Relaxed structures from a DFT study of a regular O atom near the interface of amorphous Al2O3 on amorphous InGaZn4O7

They can include metastable forms and reference structures, such as a clean host or a free molecule. Learned potentials proposed many of the starting structures, and made any amorphous part.

A reaction's end (Al52Ga11HIn11O155Zn44, charge +1), relaxed in r2SCAN:
274
Lattice="11 0 0 0 11 0 0 0 25.5228" pbc="T T T"
O 2.173 0.318 0.015
Al 3.613 1.354 0.045
Zn 3.56 4.39 0.039
Zn 0.543 1.325 0.193
O 5.519 3.909 0.177
O 8.543 7.74 0.177
Al 10.675 4.576 0.355
Zn 2.25 6.953 0.361
Zn 10.508 7.895 0.406
Zn 5.086 8.638 0.385
Ga 6.643 0.506 0.514
In 7.537 5.809 0.644
O 6.998 9.733 0.589
O 3.205 8.835 0.787
Zn 8.606 2.335 1.414
O 2.989 5.594 1.445
O 6.015 7.192 1.448
O 3.938 1.907 1.698
O 10.412 1.576 1.834
O 6.863 1.389 2.12
O 7.744 4.014 2.076
O 0.874 7.598 2.079
In 7.75 8.456 2.119
O 10.841 4.479 2.153
In 5.681 3.205 2.276
Zn 4.453 6.516 2.377
Zn 1.354 5.7 2.581
O 8.748 6.641 2.61
Zn 2.337 8.906 2.6
Zn 10.695 10.911 2.781
Ga 3.039 0.973 3.033
O 9.533 9.379 2.968
O 1.661 10.695 3.038
Zn 0.331 2.783 3.167
O 4.849 4.877 3.346
Zn 10.46 7.666 3.479
In 8.953 4.836 3.641
O 3.785 7.922 3.605
O 6.959 9.582 3.66
O 4.402 0.004 3.783
Zn 6.33 0.618 3.837
O 2.154 2.439 3.824
O 5.452 2.497 4.416
Zn 5.212 9.043 4.356
O 1.943 5.472 4.463
Ga 8.659 10.013 4.616
O 10.199 3.375 4.722
In 3.421 3.852 4.698
O 10.295 0.171 4.792
Zn 5.714 5.784 4.826
O 0.92 8.407 4.798
Zn 2.583 7.319 5.036
O 9.95 6.32 5.1
Zn 1.068 10.369 5.13
O 7.544 5.04 5.249
O 7.694 0.463 5.339
O 6.289 7.395 5.626
Zn 4.331 0.649 5.667
In 0.374 4.829 5.774
Zn 9.448 1.599 5.876
Ga 8.079 6.876 5.935
O 8.893 8.648 5.858
O 4.687 4.647 6.126
O 5.119 9.9 6.112
O 2.472 0.278 6.159
In 6.492 3.267 6.156
In 10.775 7.967 6.529
O 1.87 3.615 6.674
O 3.204 7.794 6.805
Zn 6.704 10.817 6.913
Zn 1.556 1.681 7.018
O 5.463 1.514 7.085
O 8.215 2.482 7.133
Zn 5.161 8.312 7.107
O 0.564 6.2 7.446
O 0.746 9.515 7.446
Zn 2.727 9.669 7.418
O 10.74 1.488 7.574
O 8.497 6.829 7.782
Zn 4.761 5.09 7.995
Zn 2.347 6.821 8.218
H 6.393 6.983 8.243
O 6.37 4.127 8.255
O 6.787 9.607 8.423
Zn 9.722 2.778 8.537
Ga 2.105 3.847 8.536
O 5.457 6.95 8.509
Zn 4.269 1.135 8.572
Zn 0.058 10.854 8.633
Zn 6.979 2.305 8.75
O 2.622 2.105 8.862
O 3.872 10.252 8.888
Zn 7.559 5.45 8.988
Zn 10.441 5.657 9.031
O 3.218 5.185 9.104
In 8.396 8.503 9.177
O 9.034 4.356 9.402
O 0.597 4.042 9.512
O 9.557 10.131 9.695
O 5.708 1.373 9.94
O 2.341 7.737 9.851
O 8.538 1.989 10.065
Zn 5.72 10.211 10.064
O 1.192 10.984 10.234
O 10.414 7.152 10.254
O 7.528 6.975 10.372
Zn 5.59 7.288 10.508
In 2.859 9.61 10.685
Ga 8.566 0.332 10.829
In 2.162 1.718 10.964
Ga 1.068 7.279 11.068
Ga 8.484 3.595 11.164
Zn 3.468 5.127 11.248
O 6.656 3.905 11.316
O 4.771 8.844 11.263
O 7.225 10.239 11.311
Ga 5.432 2.487 11.375
Zn 10.827 10.016 11.419
O 3.728 3.204 11.46
Zn 0.449 4.393 11.461
O 3.501 0.32 11.79
Zn 8.979 6.917 11.763
O 9.622 4.922 11.871
O 4.959 6.13 11.972
O 1.205 8.827 12.047
O 1.72 5.798 12.057
O 9.777 0.412 12.198
O 0.738 2.634 12.182
O 9.405 8.625 12.639
Zn 6.492 5.269 12.781
O 8.46 2.604 12.889
Zn 4.737 7.846 13.022
Zn 7.759 9.565 13.047
O 5.655 1.613 13.095
Ga 10.198 1.965 13.163
Al 4.139 0.523 13.394
O 8.006 6.229 13.606
Zn 0.009 8.578 13.697
Zn 9.672 5.275 13.828
O 3.012 7.532 13.882
Al 2.009 6.071 14.04
Ga 7.109 2.392 14.121
Zn 4.317 3.262 14.076
O 6.353 8.323 14.107
Zn 1.587 2.663 14.165
O 2.723 4.42 14.218
O 0.217 6.661 14.223
O 3.219 1.658 14.269
O 6.191 4.052 14.331
O 4.236 9.977 14.322
O 0.224 1.219 14.43
O 10.511 3.696 14.396
O 7.21 10.649 14.596
O 1.236 9.607 14.84
Al 2.861 8.919 14.949
Al 7.576 7.305 14.978
Al 5.792 9.765 15.26
Al 0.367 10.974 15.575
O 7.806 1.884 15.764
O 9.063 7.801 15.837
Al 8.131 0.175 15.982
O 4.34 5.684 16.003
O 1.813 6 15.98
O 9.709 10.399 15.955
Al 10.752 3.75 16.118
Al 2.955 4.43 16.147
Al 5.894 4.769 16.062
Al 0.175 6.707 16.056
O 4.588 3.238 16.152
O 6.81 6.368 16.226
O 1.492 3.238 16.255
O 5.326 0.153 16.552
O 10.101 5.399 16.579
O 3.193 8.414 16.593
O 6.397 8.902 16.697
O 7.395 4.146 16.982
Al 9.727 8.948 16.98
O 0.899 0.517 17.079
Al 4.831 1.776 17.108
O 0.333 8.183 17.076
O 9.846 2.845 17.255
Al 3.515 6.484 17.412
Al 1.609 1.984 17.54
Al 7.953 2.519 17.537
Al 8.548 5.358 17.545
O 7.736 0.029 17.729
Al 6.422 7.454 17.797
Al 1.927 8.648 17.836
O 3.28 1.527 17.939
O 3.06 4.72 17.93
Al 6.083 10.245 17.982
O 6.157 2.329 18.204
O 5.029 6.54 18.432
O 7.787 6.599 18.564
O 2.425 7.191 18.63
O 9.467 9.425 18.674
O 2.222 10.03 18.848
O 1.087 2.933 18.93
O 8.77 1.904 19.117
Al 10.19 3.066 19.114
O 9.173 4.574 19.098
O 5.969 8.814 19.073
O 5.088 0.13 19.327
Al 8.938 0.14 19.251
Al 3.327 0.341 19.257
Al 2.501 4.178 19.487
Al 5.739 3.091 19.723
O 3.937 3.1 20.105
O 6.454 4.686 20.058
O 1.128 5.29 20.073
Al 5.188 5.924 20.082
O 0.724 8.405 20.148
Al 9.997 8.5 20.071
Al 8.181 5.619 20.157
O 10.671 0.249 20.267
Al 2.017 6.957 20.337
Al 1.181 10.139 20.425
O 9.331 6.99 20.477
O 3.564 5.575 20.64
Al 5.031 8.641 20.572
O 7.749 10.794 20.565
O 2.443 0.424 20.796
Al 6.099 0.339 20.863
O 10.523 3.026 20.953
O 3.301 8.337 20.985
O 5.903 2.062 21.153
O 5.848 7.154 21.19
Al 0.561 4.361 21.428
Al 10.737 1.425 21.677
O 9.522 9.185 21.657
O 5.293 9.981 21.669
Al 4.253 2.625 21.849
O 8.366 5.542 22.035
O 2.178 3.759 22.052
O 1.823 6.638 22.147
Al 9.021 7.291 22.2
Al 8.396 10.476 22.237
O 0.952 10.061 22.366
O 9.228 1.12 22.532
Al 3.278 5.333 22.511
Al 2.346 0.316 22.586
O 3.959 1.143 22.781
O 4.707 4.08 22.816
Al 2.963 8.07 22.756
O 6.832 0.315 23.015
O 1.059 1.608 22.95
O 10.783 4.806 22.976
O 7.623 7.94 23.006
Al 5.964 7.219 23.081
O 4.202 6.829 23.167
Al 8.952 4.571 23.346
O 10.425 7.488 23.296
O 7.545 3.373 23.404
Al 10.61 9.309 23.375
Al 5.064 10.567 23.394
O 3.252 9.847 23.503
Al 7.895 1.655 23.558
Al 0.811 6.351 23.664
Al 1.635 3.261 23.777
O 8.958 9.942 23.909
Al 6.032 4.215 23.995
O 2.274 5.092 24.099
O 5.75 8.865 24.106
O 6.526 5.879 24.205
O 1.928 7.865 24.236
Al 7.688 8.887 24.557
O 3.02 2.737 24.753
Al 2.116 9.57 25.019
O 5.043 0.415 25.101
O 0.393 3.158 25.121
O 9.064 4.722 25.137
O 0.291 9.545 25.095
O 8.019 1.479 25.287
O 0.336 6.139 25.436

A reaction's end (Al52Ga11HIn11O155Zn44, charge +1), relaxed in HSE06:
274
Lattice="11 0 0 0 11 0 0 0 25.5228" pbc="T T T"
Al 3.631 1.345 0.021
Zn 3.582 4.383 0.028
Zn 0.567 1.34 0.154
O 5.526 3.878 0.152
O 8.574 7.766 0.179
Al 10.7 4.592 0.314
Zn 2.287 6.946 0.308
Zn 10.538 7.91 0.388
Zn 5.103 8.642 0.359
Ga 6.661 0.504 0.482
In 7.585 5.84 0.645
O 7.016 9.735 0.571
O 3.213 8.83 0.759
Zn 8.631 2.315 1.389
O 3.01 5.609 1.421
O 6.031 7.211 1.423
O 3.975 1.866 1.68
O 10.442 1.569 1.808
O 7.777 3.999 2.044
O 6.89 1.362 2.094
O 10.873 4.49 2.098
O 0.867 7.614 2.082
In 7.753 8.467 2.109
In 5.736 3.193 2.232
Zn 4.48 6.52 2.364
Zn 1.361 5.719 2.539
O 8.677 6.612 2.584
Zn 2.372 8.891 2.581
Zn 10.69 10.913 2.76
Ga 3.069 0.968 3.021
O 9.534 9.371 2.974
O 1.679 10.692 3.022
Zn 0.335 2.814 3.136
O 4.894 4.868 3.292
Zn 10.487 7.689 3.494
In 8.93 4.827 3.63
O 3.802 7.907 3.607
O 6.971 9.588 3.658
O 4.395 0.004 3.834
Zn 6.316 0.622 3.83
O 2.179 2.444 3.782
O 5.557 2.513 4.326
O 1.936 5.478 4.434
Zn 5.287 8.93 4.424
In 3.423 3.885 4.576
Ga 8.657 10.022 4.616
O 10.214 3.439 4.665
O 10.28 0.178 4.78
Zn 5.779 5.692 4.834
O 0.961 8.415 4.836
O 9.946 6.367 5.041
Zn 1.082 10.377 5.039
Zn 2.634 7.309 5.071
O 7.593 5.001 5.31
O 7.665 0.419 5.398
O 6.369 7.36 5.542
Zn 4.236 0.438 5.718
In 0.37 4.852 5.736
Ga 8.158 6.9 5.86
O 8.933 8.682 5.872
Zn 9.413 1.511 5.985
O 4.607 4.637 6.045
In 6.426 3.132 6.127
O 2.381 0.198 6.211
O 5.037 9.69 6.197
In 10.807 7.994 6.543
O 1.742 3.58 6.692
O 3.255 7.668 6.864
Zn 6.59 10.729 6.904
O 5.365 1.394 7.016
Zn 1.491 1.648 7.022
O 8.21 2.516 7.165
Zn 5.326 8.065 7.22
O 0.501 6.183 7.426
Zn 2.794 9.561 7.445
O 10.685 1.435 7.624
O 8.62 6.858 7.74
O 0.802 9.354 7.654
Zn 4.578 5.063 7.939
O 6.128 3.919 8.104
Zn 7.274 5.438 8.336
Zn 2.257 6.8 8.252
O 6.723 9.555 8.443
Ga 1.9 3.814 8.541
O 5.645 6.655 8.53
Zn 4.213 1.186 8.585
Zn 9.704 2.871 8.582
Zn 0.07 10.807 8.665
Zn 6.977 2.316 8.784
O 2.523 2.113 8.905
O 3.839 10.296 8.931
Zn 10.212 5.745 8.971
O 3.049 5.105 9.115
In 8.359 8.521 9.078
O 0.293 4.006 9.403
O 8.651 4.605 9.407
O 9.491 10.13 9.685
O 5.678 1.393 9.936
O 2.42 7.691 9.903
O 8.548 2.086 10.072
Zn 5.696 10.229 10.096
H 7.807 6.297 10.254
O 10.442 7.134 10.31
Zn 5.38 7.215 10.337
O 1.177 10.959 10.286
O 7.582 7.185 10.578
In 2.85 9.606 10.695
Ga 8.566 0.394 10.806
In 2.148 1.677 11.007
Ga 8.378 3.696 11.14
Ga 1.108 7.261 11.081
O 4.778 8.814 11.221
Zn 3.448 5.075 11.277
O 7.191 10.383 11.35
Ga 5.393 2.455 11.408
O 6.568 3.896 11.39
Zn 0.374 4.399 11.402
Zn 10.79 9.995 11.437
O 3.691 3.16 11.482
O 3.501 0.298 11.827
O 9.576 4.948 11.868
O 4.938 6.137 11.94
Zn 9.126 7.019 11.914
O 1.208 8.814 12.047
O 9.792 0.472 12.14
O 1.69 5.753 12.054
O 0.728 2.668 12.155
O 9.448 8.742 12.71
Zn 6.447 5.302 12.823
O 8.456 2.652 12.9
Zn 4.749 7.857 12.985
Zn 7.747 9.63 13.039
O 5.631 1.627 13.144
Ga 10.191 1.992 13.137
Al 4.123 0.525 13.432
O 8.009 6.258 13.625
Zn 0.079 8.611 13.732
Zn 9.635 5.24 13.847
O 3.014 7.531 13.881
Al 2.002 6.07 14.049
Ga 7.115 2.417 14.132
Zn 4.316 3.242 14.128
O 6.364 8.347 14.103
Zn 1.574 2.687 14.165
O 2.736 4.429 14.229
O 0.209 6.679 14.214
O 3.19 1.654 14.291
O 4.246 9.978 14.348
O 0.213 1.223 14.398
O 10.54 3.71 14.41
O 6.191 4.069 14.36
O 7.22 10.667 14.62
O 1.281 9.643 14.873
Al 7.574 7.335 14.998
Al 2.885 8.908 14.965
Al 5.808 9.777 15.269
Al 0.383 0.012 15.575
O 7.814 1.899 15.777
O 9.066 7.817 15.855
Al 8.145 0.192 15.995
O 4.338 5.692 16.016
O 1.791 5.997 15.967
Al 0.162 6.722 16.044
O 9.727 10.42 15.959
Al 10.774 3.779 16.13
Al 5.894 4.78 16.08
O 4.598 3.246 16.18
Al 2.951 4.453 16.154
O 6.801 6.384 16.23
O 1.503 3.257 16.265
O 5.34 0.161 16.566
O 10.096 5.417 16.576
O 3.203 8.39 16.605
O 6.406 8.906 16.699
O 7.399 4.165 16.991
Al 9.742 8.969 16.979
O 0.896 0.564 17.078
Al 4.85 1.782 17.13
O 0.341 8.191 17.068
O 9.854 2.885 17.259
Al 3.533 6.497 17.427
Al 1.629 2.01 17.549
Al 7.969 2.542 17.538
Al 8.562 5.359 17.557
O 7.752 0.023 17.734
Al 6.434 7.46 17.799
Al 1.93 8.642 17.836
O 3.293 1.532 17.948
O 3.064 4.74 17.934
Al 6.101 10.249 17.984
O 6.178 2.34 18.216
O 5.041 6.553 18.443
O 7.795 6.601 18.564
O 2.43 7.193 18.633
O 9.491 9.438 18.673
O 2.223 10.034 18.83
O 1.102 2.954 18.934
O 8.795 1.907 19.101
Al 10.205 3.078 19.113
O 9.183 4.583 19.108
O 5.987 8.819 19.072
Al 8.954 0.147 19.245
Al 3.34 0.331 19.247
O 5.1 0.132 19.323
Al 2.518 4.195 19.492
Al 5.752 3.106 19.726
O 3.955 3.119 20.105
O 6.465 4.697 20.061
O 1.147 5.3 20.076
Al 5.203 5.934 20.088
O 0.738 8.414 20.145
Al 10.012 8.512 20.067
Al 8.19 5.633 20.155
O 10.683 0.256 20.26
Al 2.035 6.962 20.337
Al 1.189 10.148 20.415
O 9.335 7.008 20.468
O 3.581 5.584 20.64
Al 5.054 8.646 20.568
O 7.765 10.808 20.556
O 2.457 0.419 20.781
Al 6.115 0.349 20.859
O 10.54 3.03 20.949
O 3.325 8.338 20.973
O 5.912 2.071 21.148
O 5.867 7.164 21.192
Al 0.579 4.362 21.421
O 9.531 9.194 21.649
Al 10.757 1.427 21.667
O 5.309 9.99 21.656
Al 4.266 2.636 21.843
O 2.196 3.766 22.043
O 8.381 5.556 22.024
O 1.847 6.644 22.137
Al 9.035 7.302 22.19
Al 8.415 10.492 22.225
O 0.96 10.079 22.351
O 9.247 1.129 22.521
Al 3.295 5.34 22.505
Al 2.361 0.321 22.569
Al 2.989 8.074 22.738
O 3.967 1.153 22.768
O 4.723 4.084 22.816
O 1.079 1.616 22.931
O 6.848 0.329 22.988
O 10.797 4.824 22.957
O 7.644 7.932 23.015
Al 5.985 7.222 23.081
O 4.221 6.833 23.162
Al 8.968 4.589 23.333
O 10.443 7.5 23.274
O 7.569 3.388 23.393
Al 10.624 9.318 23.356
Al 5.079 10.57 23.376
Al 7.909 1.667 23.533
O 3.268 9.852 23.479
Al 0.825 6.361 23.638
Al 1.655 3.269 23.76
O 8.972 9.951 23.892
Al 6.054 4.22 23.992
O 2.294 5.098 24.086
O 5.769 8.874 24.084
O 6.539 5.883 24.217
O 1.943 7.879 24.204
Al 7.711 8.893 24.548
O 3.014 2.733 24.759
Al 2.13 9.574 24.991
O 5.061 0.412 25.074
O 0.396 3.168 25.079
O 9.086 4.755 25.114
O 0.308 9.552 25.068
O 8.027 1.483 25.257
O 0.365 6.157 25.41
O 2.189 0.316 25.514

A reaction's end (Al52Ga11HIn11O155Zn44, charge +1), relaxed in HSE06:
274
Lattice="11 0 0 0 11 0 0 0 25.5228" pbc="T T T"
Al 3.633 1.349 0.021
Zn 3.585 4.386 0.029
Zn 0.568 1.339 0.14
O 5.527 3.881 0.153
O 8.572 7.768 0.175
Al 10.697 4.592 0.317
Zn 2.284 6.949 0.313
Zn 10.536 7.912 0.387
Zn 5.104 8.645 0.36
Ga 6.662 0.506 0.482
In 7.585 5.845 0.642
O 7.014 9.736 0.571
O 3.216 8.832 0.757
Zn 8.635 2.314 1.381
O 3.013 5.611 1.421
O 6.032 7.215 1.425
O 3.982 1.871 1.68
O 10.447 1.568 1.794
O 7.781 4.001 2.031
O 6.897 1.366 2.09
O 10.869 4.487 2.104
O 0.875 7.612 2.075
In 7.753 8.473 2.11
In 5.744 3.197 2.236
Zn 4.482 6.521 2.365
Zn 1.362 5.717 2.535
O 8.675 6.616 2.578
Zn 2.38 8.888 2.579
Zn 10.705 10.905 2.732
O 9.541 9.373 2.947
Ga 3.08 0.968 3.021
O 1.694 10.692 3.008
Zn 0.335 2.799 3.132
O 4.891 4.868 3.295
Zn 10.484 7.69 3.481
In 8.932 4.823 3.614
O 3.815 7.915 3.607
O 6.985 9.611 3.66
O 4.413 0.021 3.839
Zn 6.336 0.64 3.838
O 2.183 2.442 3.782
O 5.603 2.525 4.337
O 1.937 5.475 4.427
Zn 5.3 8.942 4.426
In 3.423 3.887 4.574
Ga 8.677 10.038 4.601
O 10.298 0.183 4.745
O 10.201 3.408 4.663
Zn 5.766 5.7 4.842
O 0.959 8.416 4.816
O 9.953 6.345 5.016
Zn 1.094 10.378 5.019
Zn 2.631 7.312 5.059
O 7.588 4.997 5.284
O 7.703 0.449 5.407
O 6.374 7.362 5.544
Zn 4.272 0.462 5.725
In 0.365 4.84 5.714
Ga 8.165 6.897 5.84
O 8.95 8.67 5.819
Zn 9.431 1.547 5.94
In 6.464 3.171 6.14
O 4.598 4.634 6.052
O 2.411 0.179 6.19
O 5.081 9.72 6.193
In 10.806 7.989 6.523
O 1.718 3.56 6.678
O 3.256 7.688 6.841
Zn 6.63 10.758 6.917
O 5.394 1.433 7.027
Zn 1.528 1.624 7.008
O 8.28 2.568 7.217
Zn 5.319 8.106 7.226
O 0.523 6.178 7.396
Zn 2.809 9.569 7.438
O 10.722 1.325 7.564
O 8.652 6.856 7.71
O 0.829 9.304 7.654
Zn 4.55 5.067 7.947
O 6.173 3.998 8.097
Zn 2.276 6.829 8.246
Zn 7.18 5.622 8.36
O 6.751 9.586 8.447
Ga 1.851 3.815 8.523
O 5.538 6.705 8.531
Zn 4.218 1.204 8.588
Zn 9.807 2.701 8.569
Zn 0.095 10.738 8.666
Zn 6.976 2.394 8.806
O 2.501 2.123 8.898
Zn 10.221 5.786 8.899
O 3.849 10.314 8.925
O 2.999 5.095 9.108
In 8.339 8.506 9.159
O 0.186 3.99 9.327
O 8.507 4.85 9.609
O 9.492 10.147 9.688
O 5.685 1.428 9.925
O 2.394 7.699 9.905
O 8.588 2.157 10.07
H 8.275 5.66 10.135
Zn 5.713 10.234 10.091
O 10.438 7.084 10.324
O 1.198 10.942 10.279
Zn 5.575 7.227 10.41
O 7.579 7.167 10.517
In 2.873 9.592 10.693
Ga 8.588 0.425 10.796
In 2.147 1.666 11.008
Ga 1.094 7.258 11.09
O 4.799 8.825 11.225
Ga 8.36 3.624 11.283
Zn 3.454 5.087 11.264
Ga 5.366 2.43 11.43
O 6.554 3.853 11.444
Zn 0.357 4.405 11.385
Zn 10.796 9.993 11.438
O 7.18 10.486 11.371
O 3.677 3.16 11.476
O 3.507 0.299 11.829
O 9.572 4.889 11.905
Zn 8.993 7.043 11.864
O 1.685 5.741 12.049
O 4.938 6.132 11.956
O 9.838 0.509 12.103
O 0.733 2.679 12.143
O 1.202 8.809 12.058
O 9.428 8.752 12.695
Zn 6.437 5.301 12.84
O 8.439 2.579 12.944
Zn 4.741 7.86 12.978
Zn 7.729 9.645 13.024
O 5.608 1.616 13.171
Ga 10.209 1.997 13.154
Al 4.105 0.516 13.445
O 8.007 6.259 13.624
Zn 0.052 8.603 13.725
Zn 9.668 5.282 13.848
O 3.012 7.525 13.881
Al 2.004 6.065 14.047
Zn 4.313 3.235 14.14
O 6.363 8.355 14.1
Ga 7.086 2.388 14.168
Zn 1.575 2.696 14.166
O 2.736 4.426 14.235
O 0.212 6.675 14.222
O 3.177 1.649 14.302
O 0.23 1.215 14.4
O 10.527 3.702 14.409
O 6.192 4.058 14.376
O 4.234 9.972 14.358
O 7.214 10.677 14.625
O 1.267 9.626 14.878
Al 7.572 7.34 14.994
Al 2.874 8.899 14.968
Al 5.804 9.777 15.269
Al 0.384 0.003 15.579
O 7.805 1.892 15.805
O 9.065 7.82 15.853
Al 8.139 0.184 16.008
O 4.338 5.689 16.019
O 1.795 5.996 15.97
O 9.724 10.421 15.966
Al 10.767 3.774 16.129
Al 5.894 4.781 16.086
Al 0.17 6.72 16.053
O 4.593 3.242 16.188
Al 2.95 4.452 16.16
O 6.801 6.385 16.228
O 1.497 3.258 16.269
O 5.336 0.161 16.572
O 10.097 5.416 16.575
O 3.198 8.385 16.608
O 6.402 8.906 16.7
O 7.395 4.167 17.002
Al 9.742 8.967 16.982
O 0.896 0.559 17.081
Al 4.847 1.78 17.139
O 0.339 8.186 17.078
O 9.851 2.886 17.265
Al 3.531 6.496 17.427
Al 1.626 2.008 17.55
Al 7.965 2.545 17.55
Al 8.563 5.36 17.558
O 7.747 0.012 17.746
Al 6.432 7.458 17.798
Al 1.928 8.64 17.843
O 3.062 4.739 17.938
O 3.29 1.532 17.955
Al 6.096 10.246 17.988
O 6.176 2.34 18.225
O 5.042 6.548 18.442
O 7.796 6.603 18.565
O 2.431 7.191 18.638
O 9.493 9.436 18.676
O 2.222 10.033 18.836
O 1.1 2.952 18.938
O 8.794 1.905 19.106
Al 10.204 3.077 19.116
O 9.182 4.583 19.11
O 5.981 8.816 19.072
Al 8.951 0.144 19.249
O 5.097 0.131 19.328
Al 3.337 0.331 19.252
Al 2.516 4.192 19.494
Al 5.749 3.107 19.733
O 3.953 3.12 20.109
O 6.465 4.699 20.066
O 1.147 5.298 20.079
Al 5.202 5.935 20.09
O 0.739 8.413 20.148
Al 10.014 8.511 20.069
Al 8.19 5.634 20.157
O 10.682 0.255 20.264
Al 2.036 6.96 20.34
Al 1.188 10.147 20.419
O 9.335 7.008 20.47
O 3.581 5.585 20.644
Al 5.05 8.647 20.57
O 7.762 10.806 20.56
O 2.455 0.421 20.786
Al 6.114 0.349 20.862
O 10.54 3.03 20.952
O 3.323 8.338 20.976
O 5.908 2.071 21.153
O 5.865 7.165 21.194
Al 0.58 4.361 21.424
Al 10.756 1.426 21.669
O 9.533 9.194 21.651
O 5.306 9.99 21.658
Al 4.261 2.638 21.848
O 2.197 3.764 22.046
O 8.38 5.557 22.026
O 1.846 6.644 22.14
Al 9.035 7.303 22.192
Al 8.414 10.49 22.227
O 0.959 10.08 22.355
O 9.245 1.129 22.52
Al 3.295 5.342 22.507
Al 2.359 0.322 22.574
Al 2.988 8.074 22.741
O 3.964 1.154 22.773
O 4.721 4.086 22.819
O 1.076 1.616 22.937
O 6.846 0.328 22.988
O 10.797 4.825 22.958
O 7.643 7.936 23.012
Al 5.984 7.224 23.081
O 4.221 6.835 23.165
Al 8.968 4.59 23.332
O 10.442 7.5 23.277
O 7.568 3.389 23.392
Al 10.624 9.318 23.358
Al 5.077 10.57 23.377
Al 7.906 1.668 23.529
O 3.268 9.851 23.48
Al 0.825 6.361 23.64
Al 1.655 3.273 23.764
O 8.972 9.952 23.893
Al 6.055 4.223 23.993
O 2.293 5.099 24.087
O 5.769 8.875 24.085
O 6.539 5.886 24.217
O 1.94 7.88 24.206
Al 7.71 8.895 24.548
O 3.013 2.737 24.762
Al 2.131 9.575 24.991
O 5.061 0.413 25.075
O 0.395 3.172 25.079
O 9.085 4.756 25.113
O 0.309 9.556 25.07
O 8.027 1.482 25.252
O 0.362 6.157 25.413
O 2.193 0.318 25.509
